Relaxed point defects in SrSb2O6 (P-31m)

Each is one defect in a periodic cell, named by the atoms that it adds and removes. Nearby atoms may have rearranged, and its site needn't be the most stable one. Unless it was free, the lattice is the bulk crystal's, which may come from another functional.

One Sb vacancy (O48Sb15Sr8, charge -5), relaxed in r2SCAN:
71
Lattice="-5.2911 -9.1644 0 -10.5822 0 0 0 0 -10.7934" pbc="T T T"
Sr -5.273 -8.986 -10.626
Sr -7.786 -4.678 -10.628
Sr -2.808 -4.661 -10.625
Sr -5.287 0.001 -10.642
O -6.519 -7.488 -9.463
O -14.068 -6.488 -9.463
O -5.862 -4.355 -9.47
O -11.544 -7.489 -9.163
O -8.952 -6.267 -9.193
O -11.239 -4.579 -9.2
O -8.928 -2.859 -9.199
O -3.592 -2.853 -9.191
O -11.57 -1.716 -9.195
O -6.256 -1.668 -9.161
O -8.611 -0.039 -9.187
O -3.359 -0.002 -9.158
Sb -7.796 -7.57 -8.092
Sb -13.352 -7.549 -8.092
Sb -10.568 -6.149 -8.1
Sb -5.301 -3.208 -8.097
Sb -10.578 -3.053 -8.093
Sb -7.902 -1.497 -8.095
Sb -2.683 -1.515 -8.094
O -12.51 -9.153 -7.03
O -9.606 -7.496 -7.034
O -12.177 -6.258 -6.999
O -9.893 -4.578 -7
O -12.24 -2.887 -6.998
O -7.003 -2.84 -6.998
O -9.6 -1.702 -6.995
O -4.331 -1.68 -7.031
O -1.974 -0.066 -6.994
O -14.608 -7.441 -6.701
O -7.077 -6.531 -6.704
O -4.758 -4.353 -6.712
Sr -10.577 -9.162 -5.552
Sr -5.307 -8.946 -5.575
Sr -7.74 -4.672 -5.575
Sr -2.822 -4.71 -5.576
O -11.567 -7.448 -3.799
O -6.279 -7.448 -3.768
O -14.216 -6.298 -3.769
O -8.93 -6.304 -3.798
O -11.262 -4.581 -3.802
O -5.952 -4.581 -3.772
O -8.918 -2.882 -3.803
O -3.636 -2.857 -3.799
O -11.561 -1.701 -3.801
O -6.282 -1.711 -3.802
O -8.593 0 -3.797
O -3.31 -0.002 -3.8
Sb -13.218 -7.644 -2.696
Sb -7.944 -7.639 -2.696
Sb -10.582 -6.094 -2.703
Sb -5.289 -6.108 -2.686
Sb -10.58 -3.054 -2.709
Sb -5.286 -3.043 -2.699
Sb -7.948 -1.536 -2.704
Sb -2.629 -1.532 -2.703
O -14.877 -7.451 -1.612
O -9.598 -7.445 -1.599
O -12.228 -6.306 -1.601
O -6.95 -6.295 -1.613
O -9.905 -4.578 -1.606
O -4.621 -4.575 -1.614
O -12.237 -2.876 -1.607
O -6.939 -2.857 -1.603
O -9.597 -1.709 -1.606
O -4.292 -1.709 -1.6
O -7.269 -0.009 -1.599
O -1.989 0 -1.6

One Sb vacancy (O48Sb15Sr8, charge -4, atomic moments summing to 0.8 μB), relaxed in r2SCAN:
71
Lattice="-5.2911 -9.1644 0 -10.5822 0 0 0 0 -10.7934" pbc="T T T"
Sr -5.273 -9.025 -10.66
Sr -7.818 -4.666 -10.658
Sr -2.776 -4.635 -10.659
Sr -5.286 0 -10.674
O -6.485 -7.493 -9.431
O -14.087 -6.454 -9.428
O -5.876 -4.379 -9.435
O -11.556 -7.477 -9.171
O -8.947 -6.28 -9.197
O -11.235 -4.581 -9.201
O -8.93 -2.855 -9.2
O -3.605 -2.852 -9.193
O -11.574 -1.721 -9.197
O -6.261 -1.682 -9.166
O -8.606 -0.027 -9.189
O -3.348 0 -9.165
Sb -13.33 -7.557 -8.093
Sb -7.813 -7.584 -8.096
Sb -10.566 -6.141 -8.1
Sb -5.301 -3.182 -8.092
Sb -10.58 -3.054 -8.092
Sb -7.914 -1.499 -8.095
Sb -2.677 -1.521 -8.095
O -12.529 -9.146 -7.021
O -9.593 -7.486 -7.028
O -12.178 -6.268 -6.996
O -9.893 -4.578 -7.001
O -12.241 -2.887 -6.998
O -6.995 -2.834 -6.995
O -9.602 -1.701 -6.996
O -4.328 -1.694 -7.021
O -1.982 -0.06 -6.991
O -14.636 -7.426 -6.728
O -7.056 -6.512 -6.734
O -4.751 -4.378 -6.735
Sr -10.577 -9.161 -5.52
Sr -5.313 -8.978 -5.544
Sr -7.765 -4.654 -5.544
Sr -2.792 -4.696 -5.545
O -11.57 -7.446 -3.802
O -6.28 -7.445 -3.773
O -14.218 -6.301 -3.773
O -8.93 -6.306 -3.801
O -11.259 -4.582 -3.806
O -5.948 -4.582 -3.775
O -8.917 -2.88 -3.804
O -3.637 -2.858 -3.802
O -11.561 -1.702 -3.805
O -6.281 -1.714 -3.803
O -8.591 0.001 -3.8
O -3.306 -0.002 -3.802
Sb -13.219 -7.643 -2.696
Sb -7.943 -7.639 -2.696
Sb -10.582 -6.095 -2.704
Sb -5.289 -6.109 -2.684
Sb -10.58 -3.055 -2.712
Sb -5.286 -3.045 -2.698
Sb -7.944 -1.536 -2.705
Sb -2.629 -1.533 -2.705
O -14.875 -7.449 -1.605
O -9.596 -7.443 -1.599
O -12.228 -6.307 -1.599
O -6.948 -6.299 -1.607
O -9.908 -4.579 -1.606
O -4.625 -4.576 -1.607
O -12.235 -2.875 -1.606
O -6.938 -2.856 -1.6
O -9.595 -1.712 -1.607
O -4.289 -1.712 -1.6
O -7.271 -0.008 -1.598
O -1.991 -0.001 -1.6

One interstitial O atom (O49Sb16Sr8, charge -2), loosely relaxed in r2SCAN:
73
Lattice="-5.2911 -9.1644 0 -10.5822 0 0 0 0 -10.7934" pbc="T T T"
Sr -5.301 -9.163 -10.779
Sr -13.186 -4.714 -10.734
Sr -7.892 -4.445 -10.734
Sr -10.711 -9.163 -10.579
O -11.71 -7.051 -9.466
O -6.423 -2.113 -9.465
O -8.884 -6.297 -9.259
O -3.594 -2.861 -9.259
O -8.545 -9.162 -9.235
O -6.254 -7.473 -9.181
O -14.197 -6.367 -9.16
O -5.884 -4.673 -9.247
O -11.178 -4.488 -9.244
O -8.908 -2.794 -9.159
O -11.546 -1.686 -9.183
O -14.053 -9.162 -9.115
Sb -10.572 -6.091 -8.202
Sb -5.281 -3.069 -8.201
O -6.353 0 -8.18
Sb -7.916 -7.63 -8.113
Sb -5.249 -6.123 -8.086
Sb -10.543 -3.036 -8.086
Sb -2.624 -1.53 -8.113
Sb -13.15 -7.731 -8.036
Sb -7.862 -1.428 -8.035
O -9.577 -7.426 -7.063
O -4.284 -1.735 -7.062
O -7.262 -9.162 -7.004
O -12.132 -6.386 -6.972
O -6.95 -6.272 -7.017
O -9.925 -4.63 -7.026
O -4.641 -4.53 -7.022
O -12.244 -2.89 -7.017
O -6.84 -2.769 -6.97
O -4.261 -7.274 -6.896
O -9.557 -1.883 -6.898
O -13.292 -9.161 -6.517
Sr -5.547 0 -5.666
Sr -15.68 -9.161 -5.5
Sr -13.241 -4.645 -5.461
Sr -7.946 -4.516 -5.461
O -8.606 -9.163 -3.834
O -11.597 -7.451 -3.82
O -6.27 -7.443 -3.808
O -8.918 -6.288 -3.83
O -3.645 -6.313 -3.794
O -11.234 -4.589 -3.825
O -5.942 -4.573 -3.824
O -3.628 -2.873 -3.83
O -8.936 -2.848 -3.795
O -11.561 -1.718 -3.809
O -6.306 -1.711 -3.821
O -13.934 -9.163 -3.711
Sb -13.227 -7.633 -2.677
Sb -7.941 -7.645 -2.73
Sb -10.571 -6.123 -2.727
Sb -5.302 -6.1 -2.7
Sb -10.594 -3.061 -2.701
Sb -5.28 -3.038 -2.727
Sb -7.936 -1.528 -2.678
Sb -2.65 -1.517 -2.73
O -12.58 -9.163 -1.557
O -7.266 -9.163 -1.624
O -9.595 -7.46 -1.627
O -4.286 -7.398 -1.562
O -12.222 -6.292 -1.625
O -6.958 -6.296 -1.61
O -9.925 -4.593 -1.612
O -4.635 -4.568 -1.611
O -6.93 -2.869 -1.625
O -1.668 -2.866 -1.61
O -9.577 -1.764 -1.562
O -4.304 -1.702 -1.628

One interstitial Sb atom (O48Sb17Sr8, charge +5), loosely relaxed in r2SCAN:
73
Lattice="-5.2911 -9.1644 0 -10.5822 0 0 0 0 -10.7934" pbc="T T T"
Sr -7.923 -4.636 -10.782
Sr -13.179 -4.535 -10.778
Sr -0.643 -0.001 -10.696
O -12.19 -7.79 -9.735
O -6.883 -1.337 -9.724
O -14.417 -9.152 -9.21
O -8.98 -6.466 -9.2
O -3.693 -2.701 -9.215
O -11.609 -1.871 -9.15
O -2.998 0 -9.17
O -6.311 -7.303 -9.137
O -3.719 -6.148 -9.132
O -11.234 -4.716 -9.121
O -5.97 -4.444 -9.132
O -9.004 -2.992 -9.136
Sb -13.395 -7.573 -8.141
Sb -8.104 -1.562 -8.146
Sb -7.869 -7.65 -7.962
Sb -10.447 -6.1 -7.979
Sb -5.357 -6.005 -8.021
Sb -10.637 -3.145 -8.02
Sb -5.174 -3.052 -8.007
Sb -2.578 -1.521 -7.97
O -12.756 -9.151 -7.162
O -12.145 -6.483 -7.123
O -6.856 -2.653 -7.127
O -9.595 -7.555 -6.976
O -4.305 -1.613 -6.992
O -4.325 -7.32 -6.92
O -7 -6.214 -6.913
O -9.922 -4.615 -6.866
O -4.664 -4.527 -6.871
O -1.706 -2.954 -6.92
O -9.622 -1.813 -6.93
O -1.893 -0.005 -6.881
Sr -13.213 -4.76 -5.383
Sr -7.879 -4.394 -5.372
Sr -5.444 -0.014 -5.42
Sr -15.688 -9.156 -5.349
O -8.653 -9.157 -3.882
O -11.478 -7.315 -3.874
O -11.192 -4.521 -3.884
O -6.211 -1.877 -3.869
O -8.811 -6.193 -3.833
O -5.89 -4.673 -3.849
O -3.543 -2.967 -3.836
O -0.957 -1.599 -3.775
O -6.221 -7.576 -3.743
O -14.264 -6.493 -3.669
O -8.986 -2.668 -3.662
O -8.321 -0.004 -3.674
Sb -7.961 -7.643 -2.788
Sb -10.667 -3.037 -2.763
Sb -2.688 -1.518 -2.796
Sb -13.003 -7.587 -2.676
Sb -5.342 -6.148 -2.717
Sb -10.473 -5.996 -2.749
Sb -5.192 -3.179 -2.734
Sb -7.724 -1.581 -2.659
O -12.115 -6.174 -1.651
O -12.021 -9.158 -1.591
O -9.52 -7.285 -1.618
O -4.566 -4.729 -1.611
O -9.878 -4.432 -1.635
O -6.837 -2.999 -1.636
O -4.249 -1.866 -1.625
O -2.29 -0.005 -1.581
O -6.835 -6.494 -1.518
O -1.56 -2.682 -1.546
O -14.279 -7.793 -1.128
O -8.974 -1.343 -1.1
Sr -9.933 -9.16 -0.073
Sb -13.231 -9.148 -0.011

One interstitial Sb atom (O48Sb17Sr8, charge +6, atomic moments summing to 0.9 μB), loosely relaxed in r2SCAN:
73
Lattice="-5.2911 -9.1644 0 -10.5822 0 0 0 0 -10.7934" pbc="T T T"
Sr -7.925 -4.65 -10.779
Sr -13.184 -4.522 -10.778
Sr -0.65 -0.005 -10.701
O -12.19 -7.816 -9.735
O -6.888 -1.314 -9.728
O -14.416 -9.152 -9.209
O -8.992 -6.477 -9.204
O -3.704 -2.697 -9.217
O -2.99 -0.004 -9.16
O -6.312 -7.308 -9.137
O -3.713 -6.156 -9.133
O -11.233 -4.718 -9.122
O -5.972 -4.445 -9.127
O -8.999 -2.984 -9.137
O -11.608 -1.871 -9.146
Sb -13.404 -7.577 -8.127
Sb -8.115 -1.559 -8.131
Sb -7.874 -7.643 -7.963
Sb -10.448 -6.099 -7.972
Sb -5.359 -6.007 -8.019
Sb -10.638 -3.151 -8.016
Sb -5.174 -3.056 -7.997
Sb -2.586 -1.535 -7.97
O -12.752 -9.152 -7.165
O -12.145 -6.489 -7.123
O -6.856 -2.647 -7.128
O -9.592 -7.555 -6.971
O -4.302 -1.617 -6.983
O -4.334 -7.322 -6.916
O -7.003 -6.213 -6.915
O -9.917 -4.614 -6.865
O -4.66 -4.535 -6.87
O -12.291 -2.961 -6.921
O -9.631 -1.816 -6.924
O -1.892 -0.009 -6.877
Sr -13.211 -4.766 -5.383
Sr -7.878 -4.389 -5.377
Sr -5.464 -0.015 -5.428
Sr -15.67 -9.155 -5.335
O -8.651 -9.155 -3.886
O -11.477 -7.312 -3.872
O -11.191 -4.517 -3.883
O -6.207 -1.876 -3.863
O -8.809 -6.189 -3.836
O -5.892 -4.668 -3.849
O -3.537 -2.967 -3.838
O -0.952 -1.598 -3.775
O -6.22 -7.571 -3.749
O -14.262 -6.492 -3.671
O -8.979 -2.671 -3.661
O -8.319 -0.003 -3.678
Sb -7.949 -7.627 -2.788
Sb -10.473 -5.992 -2.756
Sb -10.658 -3.034 -2.762
Sb -2.676 -1.528 -2.796
Sb -13.005 -7.589 -2.681
Sb -5.337 -6.144 -2.722
Sb -5.186 -3.18 -2.738
Sb -7.725 -1.575 -2.662
O -12.024 -9.157 -1.588
O -9.519 -7.285 -1.626
O -12.115 -6.176 -1.648
O -4.56 -4.725 -1.616
O -9.873 -4.436 -1.637
O -6.832 -2.991 -1.63
O -4.245 -1.861 -1.63
O -2.298 -0.001 -1.594
O -6.83 -6.489 -1.519
O -1.551 -2.678 -1.543
O -14.284 -7.788 -1.13
O -8.982 -1.349 -1.103
Sr -9.928 -9.156 -0.075
Sb -13.259 -9.146 -0.032

One interstitial Sb atom (O48Sb17Sr8, charge +4, atomic moments summing to 0.9 μB), relaxed in r2SCAN:
73
Lattice="-5.2911 -9.1644 0 -10.5822 0 0 0 0 -10.7934" pbc="T T T"
O -13.893 -9.032 -9.271
O -11.688 -7.516 -9.268
O -14.103 -6.364 -9.27
O -8.925 -6.371 -9.265
O -5.901 -4.549 -9.263
O -8.984 -2.834 -9.265
O -6.218 -7.44 -9.207
O -11.263 -4.644 -9.206
O -3.724 -2.697 -9.225
O -1.098 -1.889 -9.228
O -6.319 -1.667 -9.207
O -3.108 -0.015 -9.227
Sb -7.894 -7.642 -8.103
Sb -10.516 -6.111 -8.131
Sb -5.324 -6.057 -8.134
Sb -10.599 -3.092 -8.103
Sb -5.31 -3.021 -8.104
Sb -7.965 -1.582 -8.135
Sb -2.643 -1.533 -8.012
Sb -13.226 -7.636 -7.853
O -9.604 -7.502 -7.071
O -4.579 -4.572 -7.07
O -9.625 -1.679 -7.073
O -7.282 -9.153 -6.953
O -4.322 -7.346 -6.959
O -12.135 -6.33 -6.958
O -6.948 -6.275 -7.026
O -9.888 -4.596 -7.026
O -12.214 -2.867 -6.951
O -6.967 -2.881 -7.026
O -4.306 -1.737 -6.953
O -7.349 -0.071 -6.961
Sr -7.932 -4.582 -5.398
Sr -2.648 -4.526 -5.398
Sr -5.242 -0.033 -5.398
Sr -0.048 -0.029 -5.398
O -8.588 -9.146 -3.845
O -11.548 -7.347 -3.839
O -8.923 -6.268 -3.77
O -3.735 -6.332 -3.837
O -5.976 -4.595 -3.771
O -8.906 -2.883 -3.77
O -3.655 -2.862 -3.844
O -11.566 -1.733 -3.844
O -8.521 -0.072 -3.839
O -6.266 -7.498 -3.724
O -11.299 -4.569 -3.725
O -6.246 -1.682 -3.727
Sb -13.225 -7.639 -2.944
Sb -2.647 -1.525 -2.785
Sb -7.976 -7.635 -2.694
Sb -10.55 -6.055 -2.665
Sb -5.351 -6.11 -2.662
Sb -5.269 -3.09 -2.693
Sb -10.564 -3.019 -2.693
Sb -7.905 -1.584 -2.664
O -9.652 -7.434 -1.59
O -4.601 -4.642 -1.59
O -1.564 -2.685 -1.569
O -4.195 -1.879 -1.571
O -9.549 -1.668 -1.59
O -2.182 -0.008 -1.569
O -12.562 -9.034 -1.528
O -14.768 -7.518 -1.526
O -12.352 -6.367 -1.529
O -6.945 -6.365 -1.532
O -9.98 -4.547 -1.531
O -6.887 -2.838 -1.534
Sb -13.23 -7.64 -0.002
Sr -7.938 -4.584 -0.002
Sr -2.638 -4.136 -0.002
Sr -4.9 -0.219 -0.002
Sr -0.39 -0.228 -0.002

O in place of one Sr atom (O49Sb16Sr7, charge +2), loosely relaxed in r2SCAN:
72
Lattice="-5.2911 -9.1644 0 -10.5822 0 0 0 0 -10.7934" pbc="T T T"
O -4.983 -8.622 -10.28
O -11.62 -7.476 -9.193
O -6.36 -7.395 -9.24
O -8.981 -6.332 -9.165
O -3.642 -6.309 -9.156
O -5.954 -4.635 -9.192
O -8.958 -2.885 -9.201
O -6.283 -1.775 -9.167
O -8.519 -0.04 -9.234
O -3.311 -0.036 -9.201
O -11.206 -4.607 -9.139
O -3.679 -2.841 -9.139
Sb -13.264 -7.666 -8.08
Sb -7.959 -7.644 -8.093
Sb -10.623 -6.223 -8.057
Sb -5.298 -6.157 -8.082
Sb -5.371 -3.141 -8.059
Sb -7.928 -1.55 -8.093
Sb -10.414 -3.247 -7.971
Sb -2.896 -1.477 -7.971
O -1.579 -2.736 -7.307
O -9.609 -7.551 -6.99
O -4.341 -7.518 -6.995
O -12.262 -6.359 -6.953
O -6.951 -6.358 -6.98
O -4.668 -4.633 -6.957
O -7.028 -2.934 -6.989
O -9.608 -1.758 -7
O -7.321 -0.034 -6.978
O -2.008 -0.036 -6.998
O -9.948 -4.732 -6.855
O -4.414 -1.816 -6.854
Sr -7.926 -4.655 -5.292
Sr -2.722 -4.711 -5.272
Sr -5.361 -0.025 -5.293
Sr -0.028 -0.047 -5.317
O -6.327 -7.507 -3.752
O -11.627 -7.449 -3.812
O -8.979 -6.374 -3.781
O -11.289 -4.624 -3.766
O -5.928 -4.627 -3.817
O -8.985 -2.923 -3.793
O -3.655 -2.919 -3.77
O -6.329 -1.799 -3.781
O -1.03 -1.78 -3.765
O -8.636 -0.068 -3.751
O -3.335 -0.074 -3.793
O -3.719 -6.44 -3.662
Sb -13.197 -7.754 -2.674
Sb -8.011 -7.714 -2.662
Sb -10.619 -6.141 -2.672
Sb -5.407 -6.137 -2.674
Sb -5.301 -3.101 -2.675
Sb -7.974 -1.629 -2.661
Sb -10.624 -3.101 -2.643
Sb -2.668 -1.583 -2.645
O -9.663 -7.489 -1.573
O -12.286 -6.397 -1.565
O -7.015 -6.352 -1.575
O -4.685 -4.67 -1.568
O -6.948 -2.948 -1.577
O -7.288 -0.089 -1.573
O -9.997 -4.648 -1.538
O -1.689 -2.919 -1.543
O -9.573 -1.847 -1.539
O -4.321 -1.814 -1.541
O -2.106 -0.045 -1.543
O -4.306 -7.452 -1.406
O -5.045 -8.72 -0.68
Sr -7.976 -4.641 -0.021
Sr -2.682 -4.642 -0.007
Sr -5.324 -0.06 -0.021

O in place of one Sr atom (O49Sb16Sr7, charge +4), loosely relaxed in r2SCAN:
72
Lattice="-5.2911 -9.1644 0 -10.5822 0 0 0 0 -10.7934" pbc="T T T"
Sr -7.975 -4.63 -10.776
Sr -2.679 -4.638 -10.759
Sr -5.318 -0.066 -10.781
O -5.031 -8.538 -10.191
O -6.324 -7.377 -9.29
O -11.6 -7.478 -9.195
O -8.95 -6.359 -9.183
O -11.18 -4.62 -9.153
O -5.948 -4.631 -9.194
O -8.975 -2.868 -9.21
O -6.3 -1.773 -9.175
O -3.267 -0.059 -9.226
O -8.512 -0.026 -9.24
O -14.194 -6.287 -9.139
O -3.688 -2.842 -9.148
Sb -13.241 -7.662 -8.083
Sb -7.943 -7.677 -8.113
Sb -10.59 -6.225 -8.067
Sb -5.268 -6.134 -8.083
Sb -5.377 -3.125 -8.063
Sb -7.945 -1.549 -8.097
Sb -10.412 -3.257 -7.966
Sb -2.881 -1.496 -7.975
O -12.167 -2.77 -7.305
O -9.582 -7.563 -7.001
O -14.904 -7.5 -6.999
O -12.225 -6.377 -6.951
O -6.927 -6.392 -7.016
O -7.034 -2.93 -6.994
O -9.612 -1.765 -6.99
O -7.329 -0.039 -6.979
O -1.985 -0.05 -7.01
O -9.92 -4.743 -6.863
O -4.69 -4.616 -6.942
O -4.413 -1.803 -6.867
Sr -0.014 -0.023 -5.355
Sr -13.32 -4.754 -5.315
Sr -7.895 -4.673 -5.342
Sr -5.378 -0.006 -5.339
O -11.64 -7.46 -3.793
O -8.987 -6.375 -3.783
O -11.304 -4.633 -3.77
O -5.941 -4.644 -3.798
O -8.981 -2.93 -3.786
O -3.662 -2.938 -3.779
O -6.33 -1.799 -3.788
O -1.03 -1.765 -3.766
O -3.348 -0.068 -3.779
O -6.325 -7.523 -3.714
O -8.652 -0.065 -3.725
O -3.729 -6.445 -3.607
Sb -8.013 -7.701 -2.659
Sb -10.633 -6.159 -2.668
Sb -10.631 -3.112 -2.674
Sb -5.32 -3.12 -2.677
Sb -7.969 -1.619 -2.668
Sb -2.689 -1.595 -2.675
Sb -13.205 -7.753 -2.64
Sb -5.415 -6.141 -2.638
O -9.66 -7.496 -1.576
O -7.034 -6.357 -1.555
O -9.977 -4.64 -1.578
O -6.971 -2.946 -1.589
O -1.704 -2.936 -1.584
O -9.599 -1.839 -1.568
O -4.341 -1.793 -1.589
O -7.291 -0.1 -1.562
O -2.13 -0.065 -1.552
O -12.282 -6.388 -1.549
O -4.698 -4.656 -1.548
O -4.319 -7.435 -1.322
O -5.093 -8.621 -0.612

O in place of one Sr atom (O49Sb16Sr7, charge -2), loosely relaxed in r2SCAN:
72
Lattice="-5.2911 -9.1644 0 -10.5822 0 0 0 0 -10.7934" pbc="T T T"
Sr -2.556 -4.425 -10.787
O -1.327 -2.282 -10.503
O -13.822 -9.143 -9.207
O -11.54 -7.439 -9.178
O -6.301 -7.376 -9.207
O -8.927 -6.289 -9.172
O -3.588 -6.209 -9.152
O -5.968 -4.546 -9.176
O -6.275 -1.708 -9.169
O -0.991 -1.715 -9.174
O -8.653 -9.158 -9.126
O -11.214 -4.604 -9.125
O -8.894 -2.907 -9.125
O -3.672 -2.851 -9.122
Sb -13.227 -7.625 -8.119
Sb -7.894 -7.627 -8.1
Sb -5.286 -6.1 -8.118
Sb -7.951 -1.482 -8.098
Sb -10.558 -6.136 -8.046
Sb -10.544 -3.086 -8.035
Sb -5.326 -3.046 -8.043
Sb -2.691 -1.511 -8.035
O -12.589 -9.141 -6.953
O -9.539 -7.444 -6.955
O -4.282 -7.413 -6.995
O -12.21 -6.333 -6.957
O -6.919 -6.308 -6.953
O -4.675 -4.576 -6.953
O -6.969 -2.813 -6.953
O -1.642 -2.845 -6.961
O -9.609 -1.686 -6.984
O -1.948 0.001 -6.984
O -9.914 -4.599 -6.92
O -4.316 -1.721 -6.918
Sr -10.619 -9.137 -5.361
Sr -5.252 -9.093 -5.374
Sr -7.895 -4.597 -5.362
Sr -2.654 -4.593 -5.367
O -8.581 -9.13 -3.876
O -11.151 -4.584 -3.897
O -8.91 -2.832 -3.873
O -3.689 -2.782 -3.898
O -0.968 -1.675 -3.868
O -13.867 -9.131 -3.797
O -11.594 -7.411 -3.806
O -6.267 -7.407 -3.797
O -8.916 -6.323 -3.818
O -3.633 -6.291 -3.814
O -5.916 -4.581 -3.805
O -6.312 -1.719 -3.82
Sb -10.566 -3.031 -2.758
Sb -2.635 -1.499 -2.759
Sb -13.233 -7.613 -2.656
Sb -7.915 -7.64 -2.691
Sb -10.568 -6.091 -2.725
Sb -5.268 -6.101 -2.656
Sb -5.284 -3.032 -2.726
Sb -7.951 -1.508 -2.691
O -1.753 -3.031 -1.885
O -12.506 -9.153 -1.622
O -9.586 -7.417 -1.604
O -4.256 -7.371 -1.564
O -12.198 -6.27 -1.599
O -6.966 -6.243 -1.622
O -9.918 -4.567 -1.637
O -4.623 -4.533 -1.599
O -6.924 -2.845 -1.604
O -9.567 -1.776 -1.624
O -4.291 -1.706 -1.638
O -2.047 -0.008 -1.623
Sr -7.96 -4.555 -0.018
Sr -5.256 -0.005 -0.017

O in place of one Sr atom (O49Sb16Sr7, charge -4), loosely relaxed in r2SCAN:
72
Lattice="-5.2911 -9.1644 0 -10.5822 0 0 0 0 -10.7934" pbc="T T T"
O -5.261 -9.075 -10.792
O -11.558 -7.446 -9.193
O -6.316 -7.39 -9.195
O -8.949 -6.291 -9.196
O -11.25 -4.602 -9.186
O -5.951 -4.563 -9.195
O -3.644 -2.881 -9.188
O -11.607 -1.79 -9.184
O -6.261 -1.729 -9.189
O -8.527 -0.012 -9.189
O -14.169 -6.228 -9.13
O -8.89 -2.94 -9.132
O -3.39 -0.012 -9.132
Sb -13.236 -7.66 -8.098
Sb -7.917 -7.639 -8.098
Sb -10.583 -6.116 -8.077
Sb -5.299 -6.128 -8.098
Sb -5.287 -3.059 -8.076
Sb -10.591 -3.047 -8.091
Sb -7.939 -1.519 -8.091
Sb -2.626 -1.535 -8.094
O -14.872 -7.444 -6.964
O -9.575 -7.432 -6.967
O -12.224 -6.333 -6.964
O -9.944 -4.585 -6.963
O -4.651 -4.59 -6.966
O -6.932 -2.85 -6.964
O -9.584 -1.737 -6.958
O -4.279 -1.745 -6.962
O -1.994 -0.011 -6.962
O -6.941 -6.304 -6.924
O -12.236 -2.873 -6.928
O -7.271 -0.004 -6.926
Sr -5.29 -9.161 -5.403
Sr -13.227 -4.588 -5.403
Sr -7.933 -4.59 -5.401
Sr -5.288 -0.002 -5.402
O -3.637 -6.301 -3.879
O -8.921 -2.874 -3.867
O -3.308 -0.002 -3.871
O -11.593 -7.43 -3.832
O -6.296 -7.431 -3.844
O -8.943 -6.326 -3.835
O -11.219 -4.581 -3.83
O -5.926 -4.578 -3.835
O -3.64 -2.838 -3.833
O -11.572 -1.729 -3.834
O -6.296 -1.737 -3.831
O -8.589 -0.01 -3.834
Sb -7.93 -7.653 -2.706
Sb -13.251 -7.639 -2.702
Sb -10.584 -6.116 -2.72
Sb -5.28 -6.12 -2.709
Sb -5.284 -3.052 -2.722
Sb -10.567 -3.046 -2.703
Sb -7.952 -1.536 -2.702
Sb -2.631 -1.51 -2.703
O -6.989 -6.227 -1.671
O -12.272 -2.934 -1.664
O -7.192 -0.007 -1.667
O -7.336 -9.16 -1.615
O -9.606 -7.447 -1.609
O -4.274 -7.388 -1.613
O -12.222 -6.293 -1.606
O -9.92 -4.607 -1.606
O -4.622 -4.561 -1.61
O -6.923 -2.876 -1.606
O -9.543 -1.801 -1.604
O -4.308 -1.722 -1.608
Sr -13.226 -4.584 -0.001
Sr -7.934 -4.584 -0.002
Sr -5.292 -0.003 0

O in place of one Sr atom (O49Sb16Sr7, charge +3, atomic moments summing to 0.8 μB), loosely relaxed in r2SCAN:
72
Lattice="-5.2911 -9.1644 0 -10.5822 0 0 0 0 -10.7934" pbc="T T T"
Sr -13.258 -4.64 -10.772
Sr -7.972 -4.635 -10.79
Sr -5.34 -0.065 -10.789
O -5.018 -8.543 -10.21
O -6.339 -7.368 -9.279
O -11.601 -7.481 -9.193
O -8.963 -6.34 -9.175
O -5.949 -4.628 -9.196
O -8.968 -2.869 -9.212
O -6.286 -1.773 -9.169
O -8.505 -0.027 -9.237
O -3.277 -0.048 -9.228
O -14.201 -6.295 -9.145
O -11.191 -4.616 -9.145
O -3.682 -2.844 -9.146
Sb -13.243 -7.666 -8.08
Sb -7.945 -7.658 -8.112
Sb -10.606 -6.227 -8.06
Sb -5.278 -6.135 -8.085
Sb -5.372 -3.133 -8.06
Sb -7.935 -1.54 -8.098
Sb -10.416 -3.247 -7.976
Sb -2.88 -1.489 -7.984
O -12.165 -2.756 -7.3
O -9.585 -7.559 -7
O -14.906 -7.494 -6.995
O -6.934 -6.376 -7.002
O -7.03 -2.926 -6.995
O -9.613 -1.756 -7.005
O -7.328 -0.036 -6.965
O -1.975 -0.043 -7.029
O -12.238 -6.371 -6.946
O -9.939 -4.734 -6.862
O -4.675 -4.62 -6.946
O -4.405 -1.806 -6.866
Sr -10.588 -0.031 -5.365
Sr -13.325 -4.767 -5.3
Sr -7.918 -4.643 -5.333
Sr -5.366 -0.02 -5.33
O -11.64 -7.461 -3.807
O -8.992 -6.374 -3.799
O -11.305 -4.629 -3.772
O -5.945 -4.649 -3.809
O -8.997 -2.917 -3.794
O -3.667 -2.941 -3.789
O -6.337 -1.807 -3.797
O -3.32 -0.078 -3.788
O -6.307 -7.551 -3.707
O -1.01 -1.739 -3.743
O -8.673 -0.069 -3.714
O -3.723 -6.446 -3.621
Sb -8.02 -7.694 -2.688
Sb -10.634 -6.154 -2.679
Sb -10.627 -3.121 -2.657
Sb -5.321 -3.115 -2.685
Sb -7.97 -1.631 -2.671
Sb -2.691 -1.616 -2.679
Sb -13.198 -7.757 -2.648
Sb -5.409 -6.136 -2.646
O -9.653 -7.503 -1.582
O -7.031 -6.366 -1.568
O -9.986 -4.655 -1.559
O -4.699 -4.655 -1.553
O -6.96 -2.943 -1.577
O -1.699 -2.927 -1.571
O -4.332 -1.794 -1.577
O -7.292 -0.103 -1.569
O -12.276 -6.403 -1.546
O -9.57 -1.881 -1.511
O -2.166 -0.06 -1.496
O -4.312 -7.43 -1.338
O -5.08 -8.623 -0.624
